Relaxed structures from a DFT study of Co substituting for Si at the (011) twin boundary in C54 TiSi2

They can include metastable forms and reference structures, such as a clean host or a free molecule. Learned potentials proposed many of the starting structures, and made any amorphous part.

A periodic cell (CoSi63Ti32, net moment 2 μB), relaxed in r2SCAN:
96
Lattice="9.5577 0 0 4.7789 8.228 8.5215 4.7789 -8.228 8.5215" pbc="T T T"
Ti 5.976 -2.053 2.126
Si 3.582 -0.715 2.128
Si 8.368 -0.721 2.131
Si 5.973 0.725 2.129
Si 10.748 0.72 2.125
Ti 3.578 2.06 2.136
Si 4.785 -2.785 4.25
Si 9.628 -2.786 4.305
Si 11.938 -1.354 4.256
Si 7.178 -1.344 4.259
Ti 4.782 -0.001 4.26
Ti 9.562 -0.001 4.267
Si 7.173 1.332 4.264
Si 11.941 1.326 4.26
Si 4.776 2.771 4.267
Si 9.555 2.777 4.258
Ti 7.171 4.118 4.264
Ti 11.942 4.107 4.268
Ti 5.971 -6.164 6.388
Si 8.447 -4.773 6.378
Si 13.058 -4.776 6.401
Co 10.752 -3.597 6.391
Si 5.971 -3.402 6.39
Ti 3.589 -2.069 6.381
Ti 8.352 -2.067 6.394
Si 10.749 -0.916 6.389
Si 5.974 -0.721 6.388
Si 8.373 0.704 6.395
Si 13.126 0.704 6.385
Ti 5.971 2.046 6.388
Ti 10.75 2.046 6.388
Si 8.363 3.386 6.387
Si 13.139 3.386 6.392
Si 5.971 4.83 6.39
Si 10.75 4.836 6.39
Ti 8.361 6.165 6.386
Ti 13.138 6.164 6.39
Ti 7.166 -8.225 8.517
Ti 11.944 -8.223 8.519
Si 4.779 -6.892 8.517
Si 9.548 -6.896 8.531
Si 7.18 -5.448 8.51
Si 11.919 -5.425 8.513
Ti 14.331 -4.12 8.52
Si 7.159 -2.784 8.528
Si 11.878 -2.786 8.476
Si 9.559 -1.356 8.522
Si 14.321 -1.344 8.519
Ti 7.16 -0.001 8.521
Ti 11.938 -0.001 8.513
Si 9.56 1.327 8.517
Si 14.328 1.332 8.514
Si 7.166 2.771 8.512
Si 11.944 2.777 8.521
Ti 9.559 4.108 8.513
Ti 14.331 4.118 8.517
Si 7.168 5.448 8.511
Si 11.949 5.442 8.524
Si 9.554 6.89 8.517
Si 14.331 6.899 8.516
Ti 9.536 -4.106 8.579
Ti 13.138 -6.17 10.647
Si 13.12 -3.377 10.635
Si 8.362 -0.714 10.65
Si 13.134 -0.72 10.647
Si 15.526 0.726 10.65
Ti 8.363 2.059 10.641
Si 5.97 3.397 10.629
Si 10.754 3.393 10.648
Si 8.374 4.844 10.624
Ti 5.975 6.168 10.636
Si 10.753 -4.832 10.671
Si 15.528 -4.836 10.651
Si 8.345 -3.384 10.677
Ti 10.746 -2.06 10.662
Ti 15.524 -2.052 10.65
Si 10.751 0.72 10.653
Ti 13.142 2.058 10.651
Si 13.157 4.851 10.666
Ti 7.187 4.122 12.724
Si 9.555 -2.781 12.789
Si 14.331 -2.786 12.774
Si 11.947 -1.33 12.784
Si 16.724 -1.339 12.783
Ti 9.557 0.002 12.785
Ti 14.335 0.005 12.783
Si 7.176 1.331 12.768
Si 11.943 1.337 12.781
Si 9.54 2.78 12.79
Si 14.359 2.803 12.787
Ti 11.949 4.107 12.783
Si 10.751 -0.722 14.91
Si 15.53 -0.743 14.91
Si 8.365 0.733 14.909
Si 13.134 0.734 14.912
Ti 15.53 2.01 14.91

A periodic cell (CoSi127Ti64, net moment 1.7 μB), relaxed in r2SCAN with the first 40 atoms held:
192
Lattice="9.5577 5.9227 0 -9.5577 5.9227 0 0 0 23.9105" pbc="T T T"
Ti -0.637 1.711 0
Ti -4.143 4.672 0
Ti 0.637 4.673 0
Ti 5.416 4.672 0
Ti -5.416 7.634 0
Ti -0.637 7.634 0
Ti 4.142 7.634 0
Ti 0.637 10.595 0
Si -3 2.649 1.154
Si 1.779 2.649 1.154
Si -6.558 5.611 1.154
Si -1.779 5.611 1.154
Si 3 5.611 1.154
Si 7.779 5.611 1.154
Si -3 8.572 1.154
Si 1.779 8.572 1.154
Si 0.604 0.649 1.992
Si -5.383 3.61 1.992
Si -0.604 3.61 1.992
Si 4.175 3.611 1.992
Si -4.175 6.572 1.992
Si 0.604 6.572 1.992
Si 5.383 6.572 1.992
Si -0.604 9.533 1.992
Si 0.604 0.649 21.918
Si -5.383 3.61 21.918
Si -0.604 3.61 21.918
Si 4.175 3.611 21.918
Si -4.175 6.572 21.918
Si 0.604 6.572 21.918
Si 5.383 6.572 21.918
Si -0.604 9.533 21.918
Si -3 2.649 22.756
Si 1.779 2.649 22.756
Si -6.558 5.611 22.756
Si -1.779 5.611 22.756
Si 3 5.611 22.756
Si 7.779 5.611 22.756
Si -3 8.572 22.756
Si 1.779 8.572 22.756
Ti -1.779 1.574 3.026
Ti -3.002 4.535 3.024
Ti 1.778 4.536 3.031
Ti 6.557 4.535 3.028
Ti -6.559 7.497 3.03
Ti -1.78 7.498 3.029
Ti 2.998 7.497 3.028
Ti 1.776 10.456 3.027
Si 0.589 2.504 3.978
Si -5.371 5.466 3.975
Si -0.593 5.467 3.978
Si 4.188 5.467 3.976
Si -4.193 8.432 3.982
Si 0.583 8.43 3.984
Si 5.366 8.431 3.978
Si -0.588 11.389 3.981
Si -1.79 3.516 5.016
Si 2.988 3.518 5.032
Si -7.775 6.477 5.027
Si -2.996 6.48 5.021
Si 1.785 6.484 5.029
Si 6.564 6.483 5.017
Si -1.792 9.445 5.029
Si 2.985 9.444 5.025
Ti -0.594 1.479 5.975
Ti -4.189 4.441 5.972
Ti 0.595 4.437 5.974
Ti 5.37 4.446 5.98
Ti -5.38 7.397 5.978
Ti -0.602 7.404 5.989
Ti 4.176 7.405 5.974
Ti 0.584 10.361 5.996
Si -2.994 2.406 6.923
Si 1.783 2.389 6.939
Si -1.792 5.343 6.912
Si -6.573 5.36 6.936
Si 2.99 5.357 6.934
Si 7.764 5.377 6.929
Si -3.004 8.324 6.922
Si 1.787 8.321 6.93
Si 0.565 0.448 8.002
Si -5.369 3.413 7.977
Si -0.585 3.416 7.969
Si 4.202 3.404 7.994
Si -4.205 6.382 7.989
Si 0.597 6.379 7.987
Si 5.362 6.394 7.965
Si -0.636 9.355 8.044
Ti -1.785 1.402 8.918
Ti -3.003 4.346 8.925
Ti 1.783 4.34 8.931
Ti 6.541 4.381 8.907
Ti -1.786 7.247 8.879
Ti -6.557 7.302 8.939
Ti 2.989 7.311 8.932
Ti 1.773 10.257 8.922
Si 0.601 2.307 9.964
Si -0.595 5.248 9.964
Si -5.387 5.259 9.966
Si 4.176 5.273 9.955
Si 0.527 8.242 9.983
Si 5.385 8.223 9.966
Si -4.068 8.251 10.02
Si -0.665 11.165 9.972
Co -1.726 9.079 10.689
Si -1.785 3.267 10.806
Si 3.019 3.268 10.798
Si -7.803 6.215 10.793
Si -2.971 6.227 10.813
Si 1.756 6.237 10.802
Si 6.593 6.209 10.797
Si 2.981 9.189 10.805
Ti 5.432 4.207 11.946
Ti -5.418 7.155 11.947
Ti -0.634 1.249 11.963
Ti -4.148 4.198 11.957
Ti 0.64 4.198 11.965
Ti -0.641 7.102 12.002
Ti 4.139 7.166 11.957
Ti 0.607 10.125 11.954
Si -1.762 9.211 12.995
Si -1.782 3.264 13.114
Si 3.003 3.263 13.107
Si -7.783 6.228 13.107
Si -3.008 6.219 13.121
Si 1.782 6.225 13.116
Si 6.569 6.234 13.105
Si 2.994 9.185 13.11
Si -5.386 5.262 13.95
Si 4.179 5.264 13.946
Si -4.163 8.226 13.936
Si 0.606 2.301 13.957
Si -0.599 5.247 13.974
Si 0.584 8.232 13.958
Si 5.383 8.222 13.951
Si -0.608 11.182 13.954
Ti -1.777 1.382 14.986
Ti -3.001 4.336 14.989
Ti 1.785 4.336 14.987
Ti 6.572 4.332 14.959
Ti -6.557 7.302 14.982
Ti -1.775 7.307 14.975
Ti 3.002 7.306 14.982
Ti 1.781 10.261 14.987
Si 0.592 0.447 15.934
Si -5.366 3.408 15.938
Si -0.587 3.405 15.942
Si 4.199 3.407 15.928
Si -4.186 6.371 15.932
Si 0.594 6.368 15.938
Si 5.374 6.364 15.931
Si -0.589 9.334 15.93
Si -2.99 2.395 16.98
Si 1.791 2.397 16.979
Si -6.564 5.357 16.981
Si -1.785 5.359 16.979
Si 2.994 5.354 16.98
Si 7.769 5.355 16.975
Si -2.985 8.321 16.97
Si 1.789 8.321 16.979
Ti -0.593 1.471 17.936
Ti -4.18 4.44 17.932
Ti 0.599 4.438 17.935
Ti 5.377 4.438 17.93
Ti -5.37 7.398 17.932
Ti -0.594 7.397 17.935
Ti 4.185 7.395 17.933
Ti 0.597 10.363 17.931
Si -1.785 3.516 18.888
Si 2.994 3.516 18.888
Si -7.768 6.48 18.886
Si -2.988 6.482 18.885
Si 1.791 6.481 18.886
Si 6.569 6.478 18.886
Si -1.786 9.441 18.886
Si 2.993 9.439 18.888
Si 0.591 2.504 19.931
Si -5.367 5.467 19.93
Si -0.589 5.467 19.931
Si 4.192 5.466 19.93
Si -4.188 8.428 19.93
Si 0.591 8.429 19.931
Si 5.37 8.427 19.931
Si -0.588 11.389 19.931
Ti -1.778 1.574 20.882
Ti -3 4.533 20.883
Ti 1.78 4.533 20.884
Ti 6.559 4.533 20.883
Ti -6.556 7.497 20.882
Ti -1.778 7.497 20.882
Ti 3.002 7.496 20.882
Ti 1.78 10.456 20.884

A periodic cell (CoSi127Ti64, net moment 1.7 μB), relaxed in r2SCAN with the first 40 atoms held:
192
Lattice="9.5577 5.9227 0 -9.5577 5.9227 0 0 0 23.9105" pbc="T T T"
Ti -0.637 1.711 0
Ti -4.143 4.672 0
Ti 0.637 4.673 0
Ti 5.416 4.672 0
Ti -5.416 7.634 0
Ti -0.637 7.634 0
Ti 4.142 7.634 0
Ti 0.637 10.595 0
Si -3 2.649 1.154
Si 1.779 2.649 1.154
Si -6.558 5.611 1.154
Si -1.779 5.611 1.154
Si 3 5.611 1.154
Si 7.779 5.611 1.154
Si -3 8.572 1.154
Si 1.779 8.572 1.154
Si 0.604 0.649 1.992
Si -5.383 3.61 1.992
Si -0.604 3.61 1.992
Si 4.175 3.611 1.992
Si -4.175 6.572 1.992
Si 0.604 6.572 1.992
Si 5.383 6.572 1.992
Si -0.604 9.533 1.992
Si 0.604 0.649 21.918
Si -5.383 3.61 21.918
Si -0.604 3.61 21.918
Si 4.175 3.611 21.918
Si -4.175 6.572 21.918
Si 0.604 6.572 21.918
Si 5.383 6.572 21.918
Si -0.604 9.533 21.918
Si -3 2.649 22.756
Si 1.779 2.649 22.756
Si -6.558 5.611 22.756
Si -1.779 5.611 22.756
Si 3 5.611 22.756
Si 7.779 5.611 22.756
Si -3 8.572 22.756
Si 1.779 8.572 22.756
Ti -1.778 1.576 3.026
Ti -3.001 4.536 3.027
Ti 1.779 4.535 3.029
Ti 6.557 4.537 3.026
Ti -6.557 7.497 3.031
Ti -1.78 7.497 3.029
Ti 2.998 7.5 3.028
Ti 1.778 10.456 3.026
Si 0.59 2.508 3.98
Si -5.368 5.465 3.977
Si -0.59 5.47 3.981
Si 4.186 5.47 3.974
Si -4.191 8.432 3.984
Si 0.59 8.427 3.981
Si 5.367 8.43 3.977
Si -0.591 11.391 3.977
Si -1.792 3.522 5.021
Si 2.994 3.521 5.029
Si -7.772 6.478 5.026
Si -2.994 6.481 5.022
Si 1.792 6.479 5.031
Si 6.566 6.487 5.018
Si -1.793 9.439 5.021
Si 2.989 9.445 5.024
Ti -0.596 1.483 5.975
Ti 0.594 4.44 5.979
Ti 5.373 4.449 5.969
Ti -4.187 4.451 5.985
Ti -5.376 7.393 5.981
Ti -0.598 7.402 5.982
Ti 4.177 7.401 5.972
Ti 0.593 10.361 5.976
Si -2.994 2.409 6.929
Si 1.787 2.402 6.935
Si 3.003 5.34 6.941
Si -6.567 5.363 6.941
Si -1.801 5.369 6.936
Si 7.774 5.368 6.911
Si -3.006 8.342 6.948
Si 1.786 8.322 6.933
Si 0.57 0.446 7.988
Si -5.373 3.411 7.972
Si -0.597 3.414 7.976
Si 4.243 3.389 8.019
Si 0.597 6.365 7.976
Si 5.364 6.385 7.956
Si -0.597 9.345 7.983
Si -4.193 6.5 8.107
Ti -1.781 1.381 8.923
Ti 1.776 4.338 8.943
Ti -3.011 4.357 8.93
Ti 6.565 4.373 8.895
Ti -6.585 7.292 8.92
Ti -1.767 7.289 8.913
Ti 2.995 7.31 8.926
Ti 1.766 10.261 8.932
Si 4.196 5.284 9.946
Si 0.61 2.299 9.968
Si -5.385 5.269 9.979
Si -0.622 5.269 9.973
Si 0.579 8.236 9.974
Si 5.377 8.23 9.962
Co -4.209 8.263 9.969
Si -0.649 11.139 9.977
Si 3.175 3.242 10.73
Si -1.787 3.266 10.798
Si -7.793 6.218 10.809
Si 1.775 6.229 10.796
Si 6.556 6.226 10.802
Si -3.127 6.318 10.778
Si -1.999 9.054 10.803
Si 2.992 9.184 10.805
Ti 0.637 4.199 11.943
Ti -0.641 1.237 11.955
Ti -4.146 4.187 11.963
Ti 5.412 4.199 11.96
Ti -5.429 7.112 11.994
Ti -0.627 7.153 11.964
Ti 4.141 7.166 11.961
Ti 0.633 10.113 11.965
Si -1.784 3.265 13.105
Si 3.009 3.261 13.086
Si -7.799 6.219 13.118
Si -2.991 6.212 13.1
Si 1.782 6.225 13.103
Si 6.556 6.227 13.111
Si -1.765 9.185 13.106
Si 2.994 9.181 13.113
Si 0.599 2.301 13.947
Si -0.602 5.255 13.944
Si -0.613 11.184 13.947
Si -5.378 5.245 13.969
Si 4.171 5.263 13.953
Si -4.176 8.213 13.966
Si 0.601 8.217 13.958
Si 5.38 8.221 13.956
Ti -1.781 1.377 14.986
Ti -2.999 4.334 14.988
Ti 1.783 4.332 14.975
Ti 6.557 4.335 14.984
Ti -6.561 7.298 14.98
Ti -1.78 7.297 14.982
Ti 2.998 7.298 14.986
Ti 1.774 10.257 14.987
Si 0.587 0.444 15.936
Si -5.369 3.401 15.942
Si -0.589 3.404 15.936
Si 4.187 3.403 15.935
Si -4.188 6.364 15.94
Si 0.59 6.364 15.933
Si 5.367 6.366 15.938
Si -0.593 9.328 15.936
Si -2.992 2.394 16.981
Si 1.787 2.392 16.977
Si -6.568 5.353 16.98
Si -1.787 5.353 16.981
Si 2.988 5.351 16.98
Si 7.768 5.353 16.982
Si -2.991 8.317 16.979
Si 1.786 8.315 16.98
Ti -0.596 1.471 17.936
Ti -4.183 4.436 17.935
Ti 0.596 4.436 17.932
Ti 5.374 4.437 17.932
Ti -5.375 7.394 17.936
Ti -0.596 7.393 17.935
Ti 4.182 7.392 17.938
Ti 0.595 10.36 17.931
Si -1.787 3.514 18.889
Si 2.992 3.515 18.888
Si -7.77 6.479 18.887
Si -2.99 6.478 18.887
Si 1.788 6.477 18.888
Si 6.566 6.477 18.888
Si -1.788 9.437 18.889
Si 2.991 9.437 18.889
Si 0.59 2.503 19.932
Si -5.369 5.465 19.932
Si -0.589 5.465 19.932
Si 4.19 5.464 19.932
Si -4.189 8.427 19.932
Si 0.589 8.427 19.931
Si 5.369 8.426 19.932
Si -0.589 11.387 19.931
Ti -1.778 1.573 20.883
Ti -3 4.532 20.885
Ti 1.779 4.532 20.884
Ti 6.558 4.532 20.885
Ti -6.557 7.496 20.882
Ti -1.778 7.495 20.882
Ti 3.001 7.495 20.882
Ti 1.778 10.455 20.885

A slab (CoSi127Ti64), relaxed in r2SCAN with the first 40 atoms held:
192
Lattice="9.5577 5.9227 0 -9.5577 5.9227 0 0 0 36.36" pbc="T T F"
Si 0.636 0.672 14.702
Si -5.349 3.63 14.705
Si -0.57 3.63 14.705
Si 4.209 3.63 14.705
Si -4.143 6.595 14.702
Si 0.636 6.595 14.702
Si 5.415 6.595 14.702
Si -0.57 9.553 14.705
Si -2.964 2.669 15.547
Si 1.815 2.669 15.547
Si -6.527 5.633 15.548
Si -1.748 5.633 15.548
Si 3.031 5.633 15.548
Si 7.81 5.633 15.548
Si -2.964 8.592 15.547
Si 1.815 8.592 15.547
Ti -0.604 1.732 16.701
Ti -4.108 4.691 16.7
Ti 0.671 4.692 16.7
Ti 5.45 4.691 16.7
Ti -5.383 7.656 16.701
Ti -0.604 7.655 16.701
Ti 4.175 7.655 16.701
Ti 0.671 10.614 16.7
Si -2.963 2.673 17.856
Si 1.816 2.673 17.856
Si -6.526 5.635 17.856
Si -1.747 5.635 17.856
Si 3.032 5.635 17.856
Si 7.811 5.635 17.856
Si -2.963 8.596 17.856
Si 1.816 8.596 17.856
Si 0.637 0.671 18.694
Si -5.348 3.632 18.695
Si -0.569 3.632 18.695
Si 4.21 3.632 18.695
Si -4.142 6.594 18.694
Si 0.637 6.594 18.694
Si 5.416 6.594 18.694
Si -0.569 9.555 18.695
Si -0.215 3.079 6.498
Si 4.564 3.079 6.498
Si -0.214 9.001 6.499
Si 4.565 9.001 6.499
Si -5.43 5.34 6.906
Si -0.651 5.341 6.906
Si 4.127 5.341 6.906
Si -0.651 11.263 6.906
Ti -2.951 4.286 7.746
Ti 1.828 4.286 7.746
Ti 6.607 4.287 7.747
Ti 1.828 10.209 7.747
Ti -1.768 1.414 7.801
Ti -6.547 7.336 7.801
Ti -1.768 7.336 7.801
Ti 3.01 7.337 7.801
Si -8.89 6.335 8.734
Si -4.111 6.335 8.734
Si 0.668 6.335 8.734
Si 5.446 6.335 8.734
Si -5.333 3.397 8.818
Si -0.554 3.397 8.818
Si 4.225 3.397 8.818
Si -0.554 9.32 8.818
Si -2.967 2.441 9.727
Si 1.812 2.441 9.727
Si -6.502 5.354 9.726
Si -1.723 5.354 9.726
Si 3.055 5.354 9.726
Si 7.834 5.354 9.726
Si -2.967 8.364 9.727
Si 1.812 8.364 9.727
Ti -0.564 1.477 10.703
Ti -4.131 4.471 10.729
Ti 0.647 4.471 10.728
Ti 5.426 4.471 10.729
Ti -5.343 7.4 10.703
Ti -0.564 7.4 10.704
Ti 4.214 7.401 10.704
Ti 0.647 10.394 10.728
Si -1.753 3.527 11.686
Si 3.026 3.527 11.686
Si -7.727 6.507 11.668
Si -2.947 6.507 11.668
Si 1.831 6.507 11.669
Si 6.61 6.507 11.668
Si -1.753 9.45 11.686
Si 3.026 9.45 11.686
Si 0.621 2.518 12.719
Si -5.333 5.481 12.723
Si -0.554 5.48 12.723
Si 4.224 5.48 12.724
Si -4.157 8.44 12.719
Si 0.621 8.44 12.719
Si 5.4 8.44 12.719
Si -0.554 11.403 12.723
Ti -1.749 1.593 13.671
Ti -2.965 4.554 13.672
Ti 1.814 4.553 13.672
Ti 6.593 4.554 13.672
Ti -6.528 7.516 13.671
Ti -1.749 7.516 13.671
Ti 3.03 7.516 13.671
Ti 1.814 10.476 13.673
Ti -1.744 1.596 19.729
Ti -2.966 4.557 19.728
Ti 1.811 4.554 19.729
Ti 6.589 4.553 19.727
Ti -6.522 7.515 19.727
Ti -1.745 7.517 19.734
Ti 3.036 7.519 19.728
Ti 1.814 10.482 19.728
Si 0.622 2.525 20.679
Si -5.324 5.495 20.691
Si -0.558 5.482 20.679
Si 4.222 5.481 20.674
Si -4.16 8.44 20.682
Si 0.627 8.454 20.679
Si 5.403 8.454 20.683
Si -0.556 11.407 20.674
Si -1.764 3.54 21.728
Si 3.026 3.527 21.723
Si -7.73 6.501 21.725
Si -2.956 6.504 21.735
Si 1.816 6.494 21.708
Si 6.591 6.495 21.713
Si -1.755 9.463 21.726
Si 3.031 9.469 21.71
Ti -0.565 1.494 22.67
Ti 5.409 4.448 22.67
Ti -4.152 4.468 22.713
Ti 0.621 4.459 22.685
Ti -5.326 7.417 22.714
Ti -0.569 7.417 22.659
Ti 4.209 7.42 22.668
Ti 0.622 10.39 22.679
Si -2.967 2.404 23.62
Si 1.836 2.413 23.643
Si -6.539 5.384 23.645
Si 3.017 5.378 23.612
Si 7.798 5.381 23.612
Si 1.835 8.371 23.608
Si -1.777 5.399 23.67
Si -2.946 8.336 23.668
Si 0.666 6.438 24.617
Si 5.39 6.358 24.638
Si 0.633 0.462 24.665
Si -5.354 3.434 24.688
Si -0.574 3.386 24.659
Si 4.212 3.429 24.656
Si -4.098 6.379 24.714
Si -0.582 9.333 24.666
Ti -1.774 1.387 25.617
Ti 1.797 4.354 25.611
Ti 6.613 4.37 25.626
Ti 2.996 7.313 25.607
Ti 1.802 10.253 25.631
Ti -2.938 4.267 25.683
Ti -6.51 7.323 25.683
Ti -1.816 7.352 25.751
Si -0.5 5.273 26.39
Si 0.631 2.303 26.625
Si 4.186 5.3 26.631
Si 0.609 8.25 26.619
Si 5.339 8.187 26.59
Si -0.573 11.223 26.593
Si -4.225 8.457 26.675
Si -5.578 5.048 26.763
Co -3.893 6.31 27.028
Si 1.779 6.245 27.491
Si -7.779 6.259 27.541
Si 2.951 3.401 27.626
Si 6.584 6.23 27.553
Si 2.899 9.094 27.654
Si -1.73 9.299 27.737
Si -1.892 3.03 27.772
Si -2.152 5.407 28.147
Ti 0.407 4.323 28.524
Ti 5.406 4.294 28.645
Ti 4.116 7.14 28.569
Ti -5.543 7.318 28.613
Ti 0.546 10.231 28.625
Ti -0.492 1.188 28.654
Ti -4.203 3.883 28.656
Ti -0.408 7.227 28.675
Si -3.028 7.604 28.869
Si 1.686 2.466 29.514
Si 7.648 5.141 29.556
Si 6.56 7.492 29.604
Si 1.806 8.319 29.668
Si 2.047 5.98 29.81
Si -7.529 6.124 29.891

A slab (CoSi127Ti64), relaxed in r2SCAN with the first 40 atoms held:
192
Lattice="9.5577 5.9227 0 -9.5577 5.9227 0 0 0 36.36" pbc="T T F"
Si 0.636 0.672 14.702
Si -5.349 3.63 14.705
Si -0.57 3.63 14.705
Si 4.209 3.63 14.705
Si -4.143 6.595 14.702
Si 0.636 6.595 14.702
Si 5.415 6.595 14.702
Si -0.57 9.553 14.705
Si -2.964 2.669 15.547
Si 1.815 2.669 15.547
Si -6.527 5.633 15.548
Si -1.748 5.633 15.548
Si 3.031 5.633 15.548
Si 7.81 5.633 15.548
Si -2.964 8.592 15.547
Si 1.815 8.592 15.547
Ti -0.604 1.732 16.701
Ti -4.108 4.691 16.7
Ti 0.671 4.692 16.7
Ti 5.45 4.691 16.7
Ti -5.383 7.656 16.701
Ti -0.604 7.655 16.701
Ti 4.175 7.655 16.701
Ti 0.671 10.614 16.7
Si -2.963 2.673 17.856
Si 1.816 2.673 17.856
Si -6.526 5.635 17.856
Si -1.747 5.635 17.856
Si 3.032 5.635 17.856
Si 7.811 5.635 17.856
Si -2.963 8.596 17.856
Si 1.816 8.596 17.856
Si 0.637 0.671 18.694
Si -5.348 3.632 18.695
Si -0.569 3.632 18.695
Si 4.21 3.632 18.695
Si -4.142 6.594 18.694
Si 0.637 6.594 18.694
Si 5.416 6.594 18.694
Si -0.569 9.555 18.695
Si -0.214 3.078 6.499
Si 4.565 3.078 6.498
Si -0.214 9.001 6.498
Si 4.566 9 6.499
Si -5.43 5.34 6.906
Si -0.651 5.34 6.906
Si 4.128 5.34 6.906
Si -0.651 11.263 6.906
Ti -2.95 4.286 7.747
Ti 1.829 4.286 7.747
Ti 6.607 4.286 7.747
Ti 1.828 10.209 7.747
Ti -1.768 1.414 7.801
Ti -6.546 7.336 7.801
Ti -1.768 7.336 7.801
Ti 3.011 7.336 7.801
Si -8.89 6.335 8.734
Si -4.111 6.335 8.734
Si 0.668 6.335 8.734
Si 5.447 6.335 8.734
Si -5.333 3.397 8.818
Si -0.554 3.397 8.818
Si 4.225 3.397 8.818
Si -0.554 9.319 8.818
Si -2.967 2.441 9.727
Si 1.812 2.441 9.727
Si -6.502 5.354 9.725
Si -1.723 5.354 9.726
Si 3.056 5.354 9.726
Si 7.835 5.354 9.725
Si -2.967 8.364 9.727
Si 1.812 8.364 9.727
Ti -0.564 1.477 10.703
Ti -4.131 4.471 10.728
Ti 0.648 4.471 10.728
Ti 5.426 4.471 10.728
Ti -5.343 7.4 10.703
Ti -0.564 7.4 10.703
Ti 4.215 7.4 10.703
Ti 0.648 10.394 10.728
Si -1.753 3.527 11.686
Si 3.026 3.527 11.686
Si -7.726 6.507 11.668
Si -2.947 6.507 11.669
Si 1.831 6.507 11.668
Si 6.61 6.507 11.669
Si -1.752 9.45 11.686
Si 3.026 9.45 11.686
Si 0.621 2.517 12.719
Si -5.333 5.48 12.723
Si -0.554 5.48 12.723
Si 4.225 5.481 12.723
Si -4.157 8.44 12.719
Si 0.621 8.44 12.719
Si 5.4 8.441 12.718
Si -0.554 11.403 12.723
Ti -1.749 1.593 13.671
Ti -2.965 4.553 13.672
Ti 1.814 4.553 13.672
Ti 6.593 4.554 13.672
Ti -6.528 7.516 13.67
Ti -1.749 7.516 13.671
Ti 3.03 7.516 13.67
Ti 1.814 10.476 13.672
Ti -1.744 1.594 19.731
Ti -2.966 4.556 19.728
Ti 1.812 4.557 19.728
Ti 6.592 4.556 19.728
Ti -6.523 7.518 19.731
Ti -1.745 7.519 19.731
Ti 3.035 7.52 19.728
Ti 1.812 10.478 19.727
Si 0.621 2.528 20.683
Si -5.333 5.486 20.678
Si -0.556 5.49 20.682
Si 4.226 5.492 20.684
Si 5.404 8.442 20.677
Si -4.154 8.454 20.685
Si 0.62 8.456 20.685
Si -0.556 11.404 20.68
Si -1.751 3.538 21.726
Si 3.024 3.542 21.722
Si -7.738 6.493 21.72
Si -2.959 6.497 21.72
Si 1.818 6.505 21.715
Si 6.605 6.495 21.727
Si -1.761 9.468 21.731
Si 3.028 9.457 21.719
Ti -0.566 1.486 22.675
Ti -4.15 4.451 22.673
Ti 0.625 4.472 22.68
Ti 5.405 4.463 22.686
Ti -5.341 7.416 22.674
Ti -0.567 7.428 22.686
Ti 4.223 7.416 22.683
Ti 0.625 10.383 22.687
Si -2.953 2.408 23.627
Si 1.813 2.43 23.617
Si -6.532 5.369 23.625
Si -1.76 5.39 23.638
Si 3.001 5.408 23.633
Si 1.835 8.35 23.634
Si 7.794 5.372 23.667
Si -2.958 8.351 23.656
Si 4.17 3.471 24.649
Si 0.641 0.46 24.651
Si -5.331 3.424 24.68
Si -0.559 3.435 24.669
Si -4.141 6.353 24.662
Si 0.629 6.407 24.674
Si 5.419 6.366 24.692
Si -0.541 9.352 24.7
Ti -1.747 1.424 25.64
Ti -2.955 4.314 25.63
Ti 1.813 4.363 25.65
Ti -6.545 7.323 25.608
Ti 3.038 7.328 25.637
Ti 6.615 4.313 25.703
Ti -1.753 7.35 25.675
Ti 1.851 10.275 25.653
Si -4.308 8.165 26.405
Si 0.65 2.31 26.619
Si -5.342 5.276 26.64
Si -0.538 5.298 26.614
Si 4.202 5.295 26.658
Si 0.69 8.238 26.652
Si 5.433 8.222 26.663
Si -0.503 11.318 26.652
Si -2.788 5.99 27.52
Si -1.737 3.283 27.648
Si 3.022 3.28 27.605
Si -7.715 6.309 27.552
Si 1.845 6.277 27.566
Si 6.62 6.263 27.555
Si 3.07 9.173 27.625
Si -1.416 9.403 27.677
Co -3.048 8.137 28.141
Ti 0.64 4.26 28.546
Ti -0.546 1.264 28.634
Ti 5.433 4.229 28.577
Ti -4.181 4.297 28.649
Ti -5.348 7.144 28.586
Ti 4.238 7.125 28.646
Ti -0.519 7.181 28.646
Ti 0.751 10.228 28.578
Si -3.038 2.318 29.543
Si 1.775 2.333 29.507
Si 1.789 8.222 29.526
Si -2.964 6.483 29.762
Si -7.342 5.998 29.881
Si 2.131 5.952 29.887
Si 6.887 5.983 29.879
